Relaxed crystal structures

LaSbO4 (P21/c), relaxed in r2SCAN+rVV10:
{"group": "P2_1/c", "cell": {"a": 5.892, "b": 6.47, "c": 9.241, "beta": 94.88}, "sites": [["La", "4e", 0.317, 0.6268, 0.8282], ["Sb", "4e", 0.1672, 0.1298, 0.9092], ["O", "4e", 0.4005, -0.0094, 0.8142], ["O", "4e", 0.3345, 0.3455, 0.0068], ["O", "4e", 0.16, 0.8762, 0.039], ["O", "4e", 0.0554, 0.3105, 0.7515]]}

YSbO4 (P21/c), no spin, relaxed in r2SCAN+rVV10:
{"group": "P2_1/c", "cell": {"a": 5.932, "b": 5.651, "c": 9.765, "beta": 91.59}, "sites": [["Y", "4e", 0.4047, 0.6478, 0.8659], ["Sb", "4e", 0.1036, 0.1356, 0.8733], ["O", "4e", 0.3551, -0.0003, 0.7764], ["O", "4e", 0.3186, 0.3219, -0.0171], ["O", "4e", 0.1511, 0.8411, 0.0016], ["O", "4e", 0.0967, 0.4428, 0.7592]]}

AgSbBr4 (C2/c), relaxed in r2SCAN+rVV10:
{"group": "C2/c", "cell": {"a": 8.076, "b": 15.751, "c": 7.001, "beta": 125.28}, "sites": [["Ag", "4e", 0, 0.1717, 0.25], ["Sb", "4e", 0, 0.6688, 0.25], ["Br", "8f", 0.231, 0.3142, 0.2453], ["Br", "8f", 0.2472, 0.443, 0.77]]}

TlSbCl4 (P21/c), relaxed in r2SCAN+rVV10:
{"group": "P2_1/c", "cell": {"a": 8.778, "b": 8.482, "c": 9.217, "beta": 100.61}, "sites": [["Tl", "4e", 0.1113, 0.2495, 0.5262], ["Sb", "4e", 0.3572, 0.6696, 0.2426], ["Cl", "4e", 0.0782, 0.5691, 0.2484], ["Cl", "4e", 0.2434, 0.5877, 0.6343], ["Cl", "4e", 0.3153, 0.5617, 0.9975], ["Cl", "4e", 0.3822, 0.2014, 0.817]]}

TlSbCl4 (P21/c), relaxed in r2SCAN+rVV10:
{"group": "P2_1/c", "cell": {"a": 6.474, "b": 6.603, "c": 16.923, "beta": 103.98}, "sites": [["Tl", "4e", 0.1154, 0.1573, 0.1686], ["Sb", "4e", 0.3625, 0.2479, 0.4317], ["Cl", "4e", -0.0083, 0.1595, 0.3399], ["Cl", "4e", 0.2366, 0.6342, 0.5005], ["Cl", "4e", 0.4951, 0.052, 0.621], ["Cl", "4e", 0.401, 0.0495, 0.8177]]}

LiSbF4 (P213), relaxed in r2SCAN+rVV10:
{"group": "P2_13", "cell": {"a": 6.79}, "sites": [["Li", "4a", 0.0856, 0.0856, 0.0856], ["Sb", "4a", 0.3964, 0.3964, 0.3964], ["F", "4a", 0.9286, 0.9286, 0.9286], ["F", "12b", 0.0411, 0.6276, 0.1802]]}

LiSbF4 (P21/c), relaxed in r2SCAN+rVV10:
{"group": "P2_1/c", "cell": {"a": 7.347, "b": 6.711, "c": 7.409, "beta": 109.23}, "sites": [["Li", "4e", 0.1823, 0.4092, 0.7793], ["Sb", "4e", 0.3437, 0.6297, 0.2767], ["F", "4e", 0.065, 0.6304, 0.2216], ["F", "4e", 0.2769, 0.5886, 0.6371], ["F", "4e", 0.3046, 0.5559, 1.0075], ["F", "4e", 0.3139, 0.1773, 0.7908]]}

LiSbF4 (P212121), no spin, relaxed in r2SCAN+rVV10:
{"group": "P2_12_12_1", "cell": {"a": 6.801, "b": 6.723, "c": 6.871}, "sites": [["Li", "4a", 0.0819, 0.0885, 0.0876], ["Sb", "4a", 0.4017, 0.3901, 0.3979], ["F", "4a", 0.9336, 0.9208, 0.9329], ["F", "4a", 0.0418, 0.6278, 0.1789], ["F", "4a", 0.1829, 0.04, 0.6266], ["F", "4a", 0.6266, 0.1791, 0.0426]]}

AgSbBr4 (P2/c), relaxed in r2SCAN+rVV10:
{"group": "P2/c", "cell": {"a": 6.342, "b": 8.146, "c": 7.116, "beta": 91.04}, "sites": [["Ag", "2e", 0, 0.6319, 0.25], ["Sb", "2e", 0, 0.1386, 0.25], ["Br", "4g", 0.2633, 0.1326, 0.5745], ["Br", "4g", 0.2458, 0.6332, 0.5972]]}
